Relaxed structures: amorphous SiO2/HfO2 with an oxide layer of 50% Al and 50% Te

Each slab has the added oxide between SiO2 below and HfO2 above. Learned potentials melted, quenched and relaxed it. DFT then relaxed only its middle, for up to 12 steps.

A slab (Al4Hf24O110Si24Te4), relaxed in r2SCAN:
166
Lattice="10.5 0 0 0 10.5 0 0 0 30" pbc="T T F"
O 2.996 5.014 5.441
O 5.366 3.873 5.842
O 5.246 6.572 5.782
Si 4.455 5.193 6.144
O 0.257 4.085 6.406
O 7.318 8.254 6.377
Si 1.819 4.564 6.509
O 7.016 1.911 6.581
O 10.146 8.079 6.731
Si 5.887 7.631 6.867
O 3.101 0.407 6.962
O 2.465 3.141 7.03
Si 5.922 2.995 7.102
O 4.772 8.794 7.12
O 1.563 6.036 7.172
Si 8.675 8.676 7.214
O 8.685 10.321 7.263
O 2.119 8.527 7.548
Si 8.118 1.306 7.615
Si 0.922 7.451 7.611
Si 3.167 1.871 7.71
O 9.255 2.443 7.726
Si 3.418 9.474 7.695
O 4.248 5.209 7.802
O 4.739 2.2 7.858
Si 10.026 3.853 7.859
O 6.521 4.073 8.193
O 6.17 6.789 8.24
O 9.201 5.213 8.259
O 8.483 7.932 8.64
Si 5.619 5.339 8.712
O 7.323 1.287 9.03
O 0.644 3.569 9.013
O 0.328 7.123 9.105
O 2.486 1.594 9.166
Si 9.276 6.598 9.158
O 3.622 9.763 9.298
Si 3.03 0.452 10.204
O 5.601 5.424 10.294
Si 7.779 1.648 10.531
O 8.329 3.187 10.496
O 8.479 6.115 10.464
Si 0.866 3.717 10.675
O 8.883 0.487 10.835
O 2.319 4.384 11.04
O 1.761 0.011 11.151
O 4.246 0.719 11.178
Si 8.547 4.644 11.19
O 0.781 2.301 11.436
O 10.171 4.588 11.404
O 6.617 1.621 11.625
O 10.158 8.598 11.565
Te 1.518 8.031 11.744
O 4.437 3.111 11.916
Si 5.936 5.786 11.853
Si 9.273 9.92 12
Si 5.088 1.664 12.17
O 7.273 4.841 12.231
O 6.324 7.309 12.219
Si 1.12 1.009 12.335
Si 3.413 4.291 12.276
O 4.455 5.53 12.484
O 7.911 9.41 12.65
O 1.389 6.473 12.77
O 10.266 0.321 12.934
O 2.048 8.881 13.336
Si 6.934 8.312 13.356
O 2.101 1.306 13.531
O 5.011 1.233 13.677
O 2.652 4.06 13.678
O 5.825 9.065 14.199
O 7.882 7.387 14.324
O 0.178 3.618 14.402
Hf 2.021 7.265 14.648
Al 5.307 0.057 14.907
O 3.95 7.008 14.877
Si 1.717 3.876 14.967
Te 8.984 3.173 15.102
O 0.01 7.482 15.074
Al 2.447 0.945 15.184
O 3.724 10.352 15.748
O 1.745 5.298 15.765
O 8.976 9.627 15.803
O 2.131 2.621 15.924
Te 8.887 7.765 15.911
O 6.5 0.849 15.955
O 1.216 0.023 16.078
O 9.524 1.912 16.317
O 8.85 4.597 16.298
Al 10.054 0.26 16.562
O 4.493 2.455 16.56
O 5.983 5.81 16.641
Hf 4.77 7.385 16.608
O 2.282 7.839 16.64
Si 5.855 1.805 17.047
O 6.458 8.519 16.962
O 6.819 3.029 17.623
Hf 2.385 9.648 17.62
Al 3.156 2.742 17.668
Hf 7.369 5.051 17.654
Hf 1.872 5.997 17.755
O 4.234 8.942 18.136
O 3.796 6.45 18.213
O 0.23 6.978 18.244
O 2.049 4.054 18.289
O 10.331 10.487 18.274
O 2.825 1.03 18.357
O 5.721 0.968 18.502
O 8.118 6.625 18.617
Hf 6.192 9.378 18.673
O 4.327 3.424 18.985
O 7.98 9.827 19.389
O 2.064 8.757 19.487
Hf 6.302 2.747 19.699
O 6.928 4.685 19.726
O 6.01 7.689 19.836
Te 9.395 0.419 19.941
O 8.05 1.913 19.892
O 2.01 6.11 20.042
Hf 0.432 7.443 20.116
Hf 3.869 7.539 20.053
Hf 2.999 4.207 20.276
Hf 3.339 0.833 20.372
Hf 7.59 6.448 20.435
O 2.183 2.385 20.648
O 9.605 6.067 20.805
O 10.006 9.126 20.811
O 4.363 9.467 20.776
O 4.865 1.991 20.913
O 4.418 5.696 20.869
O 3.193 0.517 22.479
O 8.444 0.517 22.468
O 3.194 3.995 22.477
O 8.444 3.994 22.469
O 3.206 7.505 22.474
O 8.457 7.505 22.464
O 0.474 0.507 22.674
O 5.722 0.507 22.674
O 0.474 4 22.675
O 5.723 4.001 22.673
O 0.484 7.504 22.665
O 5.733 7.505 22.662
Hf 9.87 9.254 22.95
Hf 4.606 2.254 22.965
Hf 9.857 2.253 22.958
Hf 4.618 5.753 22.956
Hf 9.87 5.752 22.951
Hf 4.617 9.255 22.958
Hf 7.207 7.503 24.05
Hf 1.947 0.505 24.065
Hf 7.2 0.506 24.057
Hf 1.949 4 24.064
Hf 7.201 4 24.057
Hf 1.955 7.503 24.058
O 3.243 2.256 24.446
O 8.494 2.255 24.437
O 3.252 5.753 24.428
O 8.502 5.752 24.42
O 3.251 9.256 24.43
O 8.502 9.257 24.419
O 0.8 2.253 24.488
O 6.052 2.255 24.486
O 0.81 5.757 24.482
O 6.062 5.758 24.478
O 0.81 9.25 24.481
O 6.063 9.252 24.48

A slab (Al4Hf24O110Si24Te4), relaxed in r2SCAN:
166
Lattice="10.5 0 0 0 10.5 0 0 0 29" pbc="T T F"
O 10.183 8.895 5.049
O 0.717 1.18 5.272
O 9.416 6.224 5.32
O 10.373 3.712 5.398
O 7.665 4.291 5.669
Si 0.645 10.102 5.744
O 4.187 0.811 5.767
O 5.076 3.48 5.812
Si 9.2 7.764 5.815
O 2.51 2.918 5.949
O 7.568 8.087 5.868
O 2.205 9.547 5.9
Si 9.216 4.729 5.973
Si 0.905 2.618 6.074
O 4.89 8.663 6.222
Si 3.995 2.358 6.341
Si 6.223 4.49 6.417
O 5.842 6.102 6.379
Si 3.746 9.859 6.44
Si 6.169 7.696 6.677
O 10.27 10.38 7.077
O 9.73 7.758 7.349
O 9.373 4.705 7.604
O 0.59 2.769 7.694
O 6.368 3.982 7.945
O 4.166 2.169 7.961
Si 9.988 9.17 8.091
O 3.679 10.112 8.06
O 6.127 0.39 8.242
O 6.428 7.874 8.301
Si 10.389 3.931 8.616
Si 4.596 0.791 8.723
O 0.977 9.071 8.711
O 8.571 9.499 8.768
Si 7.258 10.338 9.243
O 0.844 4.949 9.427
Si 6.293 4.321 9.518
O 6.179 5.883 9.722
O 9.765 3.009 9.782
O 7.833 1.154 9.916
Si 6.367 7.492 9.905
O 4.941 3.693 10.159
Si 1.529 8.769 10.237
O 6.268 9.425 10.234
O 4.471 0.666 10.305
O 3.079 9.084 10.431
O 7.452 3.688 10.458
Si 8.488 2.456 10.555
O 1.194 7.228 10.612
O 3.048 5.404 10.774
Si 1.448 5.657 10.752
O 7.743 7.499 10.793
O 5.013 7.732 10.942
Si 4.591 9.589 10.905
O 0.691 9.643 11.337
Si 4.163 4.405 11.351
O 8.918 1.896 12.016
O 0.929 5.078 12.183
O 1.704 1.339 12.282
O 3.567 3.221 12.253
Si 7.936 8.053 12.291
O 8.229 9.65 12.261
O 5.12 5.312 12.356
O 4.616 9.849 12.49
Si 1.057 10.386 12.73
Si 8.713 0.544 12.936
Te 4.744 7.097 12.928
Si 2.582 2.36 13.137
O 8.957 7.111 13.059
O 6.505 7.856 13.187
O 10.19 0.215 13.545
O 2.111 9.632 13.689
Si 1.015 4.943 13.819
O 7.631 1.036 14.024
O 7.429 4.466 14.016
Al 3.765 10.22 13.963
O 1.704 3.398 14.068
Al 8.607 5.847 14.209
O 3.326 1.497 14.336
O 10.048 4.91 14.431
O 2.012 6.027 14.497
O 5.242 6.446 14.8
Te 7.955 2.8 14.975
O 4.645 9.314 15.137
O 6.106 2.721 15.32
O 7.885 6.761 15.562
Hf 5.821 4.692 15.744
Hf 6.114 8.179 15.734
O 0.171 7.544 15.773
Te 2.019 7.534 15.969
Hf 2.446 2.549 16.12
O 3.906 4.316 16.16
O 7.774 9.114 16.384
O 7.822 4.176 16.531
Al 9.055 7.738 16.543
O 1.1 3.854 16.633
O 1.492 1.043 16.975
O 5.535 7.628 17.497
O 2.267 6.298 17.594
O 1.907 8.763 17.644
O 3.695 2.482 17.729
O 5.818 5.013 17.794
O 6.303 0.514 17.924
O 9.287 6.34 17.873
O 9.633 8.823 17.883
O 9.146 0.761 17.961
Al 7.772 10.027 17.955
Hf 0.541 4.997 18.116
Hf 0.53 10.267 18.232
Hf 3.861 4.716 18.259
Hf 7.778 4.82 18.428
O 9.624 3.813 18.838
O 2.033 4.147 19.144
O 7.269 3.14 19.322
O 7.51 8.717 19.257
Hf 5.86 1.677 19.4
Te 2.763 2.212 19.504
Hf 2.328 7.709 19.481
Hf 5.664 7.721 19.488
Hf 9.109 1.99 19.56
Hf 9.374 7.646 19.575
O 4.011 8.711 19.707
O 4.313 3.361 19.841
O 4.068 6.17 19.754
O 0.365 0.958 19.921
O 7.586 6.197 19.945
O 0.549 6.255 19.877
O 0.646 8.827 19.871
O 4.087 0.82 20.026
O 7.575 0.775 20.113
O 5.821 7.295 21.648
O 2.319 2.049 21.652
O 5.818 2.046 21.652
O 9.324 2.051 21.654
O 2.317 7.298 21.65
O 9.329 7.3 21.651
O 2.315 4.771 21.849
O 5.817 4.768 21.845
O 9.319 4.771 21.845
O 5.819 10.018 21.846
O 2.32 10.021 21.852
O 9.321 10.021 21.85
Hf 0.57 0.636 22.138
Hf 4.068 0.635 22.137
Hf 7.568 0.633 22.137
Hf 0.568 5.888 22.134
Hf 4.066 5.883 22.131
Hf 7.567 5.883 22.133
Hf 2.315 3.298 23.237
Hf 5.815 3.297 23.237
Hf 9.318 3.3 23.237
Hf 2.319 8.547 23.237
Hf 5.819 8.545 23.235
Hf 9.322 8.549 23.239
O 0.568 2.006 23.61
O 4.067 2.002 23.61
O 7.564 2.002 23.608
O 4.07 7.25 23.604
O 0.569 7.255 23.611
O 7.569 7.252 23.604
O 0.564 4.449 23.664
O 4.067 4.443 23.658
O 7.567 4.444 23.66
O 0.571 9.697 23.667
O 4.071 9.691 23.662
O 7.567 9.693 23.663

A slab (Al4Hf24O110Si24Te4), relaxed in r2SCAN:
166
Lattice="10.5 0 0 0 10.5 0 0 0 29" pbc="T T F"
O 1.71 0.561 5.095
O 2.025 3.406 5.222
O 8.828 3.955 5.533
O 2.77 6.049 5.484
O 9.518 6.581 5.474
O 4.935 7.755 5.597
O 2.35 8.626 5.602
O 10.242 9.147 5.568
Si 1.447 2 5.815
O 10.325 1.927 5.938
Si 1.227 9.735 5.938
O 7.623 1.511 6.043
Si 3.375 7.465 6.053
O 7.717 8.217 6.149
Si 2.111 4.739 6.198
Si 8.882 2.516 6.31
Si 9.522 5.212 6.317
Si 9.323 7.994 6.256
Si 6.15 8.318 6.569
O 0.576 4.932 6.697
O 5.924 9.937 6.661
Si 6.875 0.625 7.209
O 2.175 1.933 7.273
O 3.033 4.495 7.494
O 1.116 10.161 7.527
O 8.635 5.38 7.684
O 3.365 7.484 7.678
O 9.944 7.774 7.763
O 8.842 2.826 7.908
O 5.944 7.46 7.949
O 8.086 10.448 8.054
O 5.98 1.523 8.201
Si 1.67 0.915 8.425
Si 8.258 4.146 8.66
Si 4.543 7.228 8.767
O 6.67 3.954 8.883
Si 3.437 4.496 9.065
O 0.127 1.145 9.161
Si 9.258 0.155 9.278
O 2.872 0.403 9.409
Si 5.797 2.695 9.396
O 4.232 3.121 9.404
O 4.425 5.755 9.357
Si 9.851 7.702 9.355
O 0.49 6.652 9.746
O 4.409 8.577 9.651
O 9.946 9.262 9.797
O 2.166 4.673 10.071
O 8.54 7.119 10.064
O 8.696 4.191 10.232
Si 3.916 9.962 10.296
O 5.354 0.269 10.517
O 8.146 0.482 10.458
Si 1.519 5.987 10.781
O 2.659 7.21 10.882
O 6.416 2.901 10.967
O 6.652 5.73 11.005
O 6.807 8.642 11.107
Si 6.818 10.273 11.108
Si 7.379 4.246 11.249
Si 7.449 7.149 11.235
O 3.206 9.646 11.73
O 1.045 6.01 12.302
Te 2.23 8.087 12.516
O 6.888 0.309 12.627
O 7.94 4.355 12.806
O 7.908 6.989 12.798
O 3.512 4.164 13.327
O 3.667 7.302 13.395
O 4.601 1.587 13.457
Si 7.419 5.672 13.7
Si 5.786 0.515 13.794
O 5.858 5.406 13.806
O 10.068 2.047 14.025
Si 3.801 2.817 14.134
O 5.205 9.614 14.213
Te 0.767 3.461 14.427
Hf 4.069 5.736 14.536
O 2.272 2.271 14.574
O 6.806 1.273 14.889
Al 8.62 1.611 14.935
Te 9.084 8.886 15.01
O 7.904 6.051 15.208
O 4.668 3.274 15.461
O 2.395 5.235 15.644
O 0.164 8.263 15.633
Al 4.439 8.79 15.557
O 2.725 8.72 15.706
O 9.165 0.149 15.834
O 5.211 7.143 15.791
O 8.296 3.041 15.852
O 0.446 3.477 16.325
Al 6.889 6.963 16.373
O 7.917 8.463 16.427
Hf 6.222 2.558 16.513
O 5.017 9.844 16.813
Al 1.581 8.459 16.972
O 6.846 4.175 17.487
Hf 1.734 5.002 17.469
Te 1.535 1.192 17.609
Hf 9.116 3.313 17.695
O 7.752 1.519 17.753
O 0.969 6.96 17.752
O 0.653 9.89 17.777
O 5.06 1.823 18.017
O 6.846 6.73 18.143
O 10.293 1.664 18.245
O 3.468 5.508 18.266
Hf 8.955 10.28 18.284
O 2.239 3.071 18.402
O 10.189 4.907 18.379
O 2.979 8.55 18.405
Hf 4.53 9.955 18.62
O 6.929 9.829 18.828
O 2.701 0.694 19.095
O 9.14 8.418 19.167
Hf 6.794 4.9 19.355
Hf 10.301 6.69 19.431
O 8.149 3.359 19.539
Hf 6.922 1.672 19.642
Hf 3.833 2.492 19.604
Hf 3.53 6.984 19.568
Hf 7.054 7.979 19.708
O 5.077 8.445 19.816
O 5.523 3.41 19.949
O 8.641 0.635 20.113
O 8.41 6.081 20.129
O 5.069 0.811 20.21
O 5.314 6.022 20.199
O 1.652 6.21 20.164
O 3.417 2.013 21.773
O 6.917 2.02 21.778
O 10.411 2.017 21.767
O 3.425 7.261 21.768
O 6.932 7.268 21.772
O 10.416 7.263 21.763
O 3.422 4.734 21.969
O 6.921 4.74 21.975
O 10.421 4.734 21.965
O 3.424 9.986 21.96
O 6.922 9.99 21.968
O 10.418 9.989 21.957
Hf 1.67 0.601 22.246
Hf 5.172 0.604 22.259
Hf 8.67 0.608 22.252
Hf 1.671 5.847 22.25
Hf 5.172 5.852 22.258
Hf 8.674 5.856 22.254
Hf 10.422 8.517 23.347
Hf 3.418 3.263 23.361
Hf 6.919 3.27 23.365
Hf 10.417 3.264 23.357
Hf 3.423 8.515 23.351
Hf 6.927 8.518 23.357
O 1.662 1.967 23.722
O 5.165 1.97 23.735
O 8.67 1.975 23.73
O 1.671 7.22 23.716
O 5.177 7.22 23.727
O 8.682 7.224 23.729
O 1.669 4.411 23.784
O 5.166 4.413 23.789
O 8.671 4.418 23.786
O 1.673 9.661 23.772
O 5.172 9.661 23.781
O 8.675 9.668 23.779

A slab (Al4Hf24O110Si24Te4), relaxed in r2SCAN:
166
Lattice="10.5 0 0 0 10.5 0 0 0 29" pbc="T T F"
O 8.546 9.016 5.052
O 9.991 1.163 5.249
O 8.214 6.169 5.282
O 1.482 3.083 5.677
O 9.409 3.753 5.695
Si 7.879 7.685 5.816
Si 9.007 10.452 5.804
O 6.736 4.058 5.878
O 7.59 0.715 6.02
Si 10.462 2.546 6.038
O 2.165 5.665 5.961
O 6.249 7.796 5.971
Si 8.198 4.75 6.125
O 4.088 3.887 6.298
O 3.49 7.952 6.264
Si 2.477 4.132 6.445
O 5.176 10.099 6.487
Si 4.969 8.501 6.709
Si 5.566 3.624 6.926
Si 2.273 7.023 6.859
O 0.841 7.789 6.908
Si 6.334 0.602 7.039
O 9.816 9.944 7.129
O 5.664 2.043 7.239
O 8.616 7.689 7.253
O 10.492 2.224 7.621
Si 10.016 8.405 7.63
O 8.33 4.993 7.741
O 2.137 4.033 8.03
O 5.89 4.426 8.325
O 4.992 8.235 8.298
O 6.987 0.029 8.404
O 2.608 6.528 8.384
Si 7.31 4.896 9.006
Si 1.964 5.233 9.119
Si 10.391 1.977 9.204
O 10.068 8.411 9.232
O 0.446 5.688 9.431
O 8.987 1.265 9.516
O 1.229 1.082 9.593
Si 4.253 8.297 9.748
O 2.709 9.063 9.696
Si 7.61 0.481 9.826
O 10.215 3.379 10.033
O 7.406 3.604 10.02
O 8.349 5.747 9.994
Si 9.802 4.96 10.335
O 4.446 6.752 10.382
Si 1.792 10.265 10.438
O 2.741 4.812 10.468
O 6.463 1.401 10.581
Si 9.613 8.913 10.717
O 5.102 9.271 10.691
O 8.179 9.725 10.682
Si 6.407 2.965 11.084
O 5.105 4.037 11.175
Si 4.072 5.385 11.207
O 0.42 9.796 11.159
O 2.819 0.264 11.608
O 9.434 7.818 11.845
O 10.081 5.138 11.918
Al 4.295 9.817 12.099
O 1.63 7.242 12.495
O 6.907 2.846 12.636
Al 10.483 6.703 12.644
O 3.775 5.812 12.754
O 4.933 0.734 12.934
Te 3.526 1.964 13.014
O 3.908 8.488 13.095
Si 3.005 7.195 13.307
Te 10.107 3.126 13.568
O 6.407 5.1 13.66
O 1.371 3.514 13.817
O 7.442 7.503 13.923
Si 6.231 3.514 13.955
O 4.694 3.051 14.188
O 2.693 1.013 14.406
O 10.163 1.371 14.436
O 10.27 6.548 14.351
Te 8.002 9.225 14.513
Si 6.549 6.364 14.649
O 2.617 7.205 14.965
O 5.158 6.891 15.136
O 9.49 3.998 15.163
O 7.07 3.171 15.313
O 9.505 8.815 15.499
Hf 1.161 0.847 15.592
Hf 0.667 7.446 15.747
O 7.417 5.714 15.925
O 6.792 9.316 15.925
Si 8.126 4.203 16.007
Te 2.666 4.222 16.067
O 1.331 9.454 16.207
O 1.082 5.234 16.424
Al 4.023 7.248 16.379
O 1.541 2.556 16.491
O 3.39 5.781 17.105
O 8.431 4.255 17.6
O 5.566 7.431 17.674
O 3.22 8.213 17.676
O 8.146 0.268 17.834
O 5.71 4.274 17.825
O 2.946 0.664 17.928
O 0.598 7.366 17.87
O 2.948 3.673 17.989
O 8.203 7.52 17.958
Hf 7.023 9.168 17.968
O 0.486 0.875 18.209
Hf 6.79 5.846 18.199
Hf 1.688 9.496 18.258
Al 1.774 2.211 18.362
Hf 1.488 5.488 18.492
O 0.603 3.592 18.804
O 5.407 9.515 19.198
Hf 9.309 0.446 19.369
Hf 4.504 4.057 19.363
Hf 4.289 7.669 19.389
Hf 4.221 0.696 19.521
Hf 9.302 4.057 19.483
Hf 9.542 7.562 19.461
O 5.339 2.266 19.574
O 0.12 9.263 19.555
O 5.423 5.942 19.737
O 0.024 5.808 19.795
O 2.89 5.917 19.834
O 8.524 2.271 19.907
O 8.042 5.708 19.868
O 8.101 9.224 19.909
O 2.896 9.277 19.945
O 2.692 2.173 19.963
O 4.035 0.536 21.568
O 9.287 0.538 21.577
O 4.034 4.04 21.57
O 9.284 4.041 21.577
O 4.036 7.539 21.568
O 9.287 7.537 21.575
O 1.507 0.543 21.768
O 6.759 0.545 21.767
O 1.506 4.043 21.765
O 6.758 4.045 21.768
O 1.508 7.542 21.767
O 6.76 7.544 21.77
Hf 2.621 2.294 22.052
Hf 7.873 2.294 22.059
Hf 2.622 5.793 22.053
Hf 7.874 5.794 22.061
Hf 2.623 9.293 22.053
Hf 7.875 9.294 22.061
Hf 0.039 0.542 23.16
Hf 5.286 0.542 23.153
Hf 0.039 4.042 23.159
Hf 5.287 4.043 23.154
Hf 0.039 7.542 23.159
Hf 5.287 7.543 23.155
O 3.992 2.291 23.523
O 9.243 2.294 23.532
O 3.994 5.794 23.524
O 9.244 5.794 23.535
O 3.993 9.291 23.526
O 9.245 9.29 23.534
O 1.185 2.294 23.581
O 6.433 2.293 23.581
O 1.187 5.792 23.579
O 6.433 5.793 23.582
O 1.185 9.294 23.58
O 6.433 9.295 23.581

A slab (Al4Hf24O110Si24Te4), relaxed in r2SCAN:
166
Lattice="10.5 0 0 0 10.5 0 0 0 29" pbc="T T F"
O 1.194 2.421 5.046
O 9.444 0.815 5.405
O 1.853 4.984 5.428
O 3.773 2.955 5.471
O 1.628 7.661 5.523
O 3.962 6.274 5.75
O 5.391 8.342 5.679
O 7.312 9.922 5.704
O 5.031 0.62 5.819
Si 2.246 3.444 5.763
O 1.341 10.381 5.824
Si 0.433 1.247 5.867
O 9.752 8.802 5.994
Si 2.404 6.354 6.118
O 6.418 5.698 6.25
Si 0.856 8.887 6.262
Si 5.823 9.786 6.293
Si 8.786 10.09 6.257
Si 4.861 2.137 6.378
O 6.269 3.005 6.39
Si 5.295 6.881 6.393
Si 6.443 4.4 7.242
O 0.125 1.775 7.371
O 2.088 3.343 7.362
O 2.34 6.485 7.747
O 4.353 1.982 7.929
O 1.108 8.76 7.859
O 5.719 9.681 7.922
O 8.699 10.322 7.872
O 5.27 7.155 7.995
O 5.158 4.375 8.238
O 7.704 4.504 8.274
Si 0.986 2.712 8.351
Si 1.553 7.498 8.761
Si 5.941 8.342 8.851
O 0.121 3.906 8.998
Si 4.517 3.145 9.073
O 7.544 8.245 9.06
Si 8.432 9.61 9.289
O 1.592 1.717 9.419
O 0.351 6.593 9.377
Si 7.803 4.277 9.944
O 7.619 0.298 10.024
O 5.608 2.39 9.991
O 3.391 3.771 10.041
Si 0.145 5.13 10.04
O 2.44 8.099 9.986
O 3.761 0.439 10.222
O 9.678 9.12 10.193
O 5.325 8.731 10.289
Si 6.756 1.495 10.641
O 6.485 5.031 10.572
O 9.097 5.047 10.564
Si 2.36 1.134 10.676
O 7.859 2.77 10.702
O 1.332 4.832 11.083
Si 4.713 9.981 11.129
O 1.505 10.388 11.222
Si 2.152 8.907 11.378
Si 2.631 3.943 11.592
O 5.858 0.526 11.716
O 2.526 2.284 11.79
Si 9.887 8.745 11.776
Si 5.824 5.306 12.001
O 0.9 8.155 12.086
O 3.621 9.188 12.111
O 4.208 4.999 12.153
O 8.892 7.51 12.2
O 6.356 6.743 12.543
O 9.529 10.042 12.629
O 6.308 4.18 13.132
Si 7.656 7.477 13.237
O 2.206 4.145 13.26
O 7.355 8.914 13.846
O 7.793 1.887 13.935
Te 7.981 3.732 13.958
Hf 8.571 0.041 14.28
Hf 3.803 4.628 14.311
O 8.021 6.436 14.526
O 4.701 6.255 14.918
O 4.735 3.217 15.146
O 10.198 4.819 15.222
O 10.234 0.188 15.303
O 2.237 9.07 15.326
Te 0.904 3.442 15.53
O 10.1 7.899 15.63
O 7.331 4.082 15.686
Te 4.043 9.402 15.66
Al 9.444 6.345 15.78
O 4.054 0.727 15.937
O 2.361 4.573 15.905
Hf 6.358 6.123 15.896
Al 0.576 9.307 15.914
O 7.592 10.448 16.091
O 6.228 7.997 16.426
Al 4.665 2.244 16.544
O 8.486 5.916 17.212
Te 7.661 8.998 17.29
O 0.689 3.289 17.453
O 3.792 9.047 17.519
O 6.046 2.35 17.72
O 3.538 2.887 17.744
O 5.906 5.43 17.675
O 0.862 9.277 17.7
O 3.493 6.218 17.894
O 0.945 6.213 17.952
O 6.261 10.046 18.086
Hf 7.557 4.261 18.171
Hf 2.425 4.537 18.209
O 8.534 2.455 18.319
Hf 2.266 7.805 18.282
Al 7.295 1.121 18.412
O 8.679 10.455 18.554
Hf 10.271 2.8 19.367
Hf 4.969 6.176 19.418
Hf 10.07 6.321 19.43
O 9.073 7.954 19.375
Hf 10.264 9.634 19.402
Hf 4.765 2.545 19.488
O 9.054 4.58 19.497
Hf 4.828 9.56 19.472
O 3.859 0.799 19.569
O 3.785 4.439 19.732
O 0.596 1.012 19.799
O 1.11 4.31 19.833
O 6.16 7.847 19.832
O 3.634 7.924 19.761
O 6.377 4.388 19.852
O 1.053 7.937 19.928
O 6.429 1.181 19.965
O 5.124 2.691 21.539
O 10.374 2.693 21.537
O 5.123 6.194 21.538
O 10.373 6.195 21.536
O 5.123 9.692 21.536
O 10.373 9.695 21.536
O 2.402 2.686 21.734
O 7.651 2.687 21.734
O 2.401 6.184 21.733
O 7.652 6.185 21.735
O 2.401 9.686 21.733
O 7.651 9.686 21.733
Hf 1.288 0.936 22.022
Hf 6.538 0.935 22.021
Hf 1.289 4.436 22.021
Hf 6.539 4.437 22.023
Hf 1.289 7.936 22.02
Hf 6.539 7.936 22.022
Hf 3.874 2.685 23.123
Hf 9.125 2.686 23.123
Hf 3.874 6.185 23.122
Hf 9.125 6.186 23.121
Hf 3.875 9.684 23.121
Hf 9.124 9.686 23.122
O 2.729 0.935 23.547
O 5.17 0.937 23.494
O 7.979 0.936 23.546
O 10.42 0.941 23.495
O 2.728 4.434 23.548
O 5.169 4.44 23.494
O 10.42 4.441 23.492
O 2.729 7.934 23.546
O 5.17 7.94 23.495
O 7.98 7.936 23.547
O 10.42 7.941 23.492
O 7.979 4.436 23.55
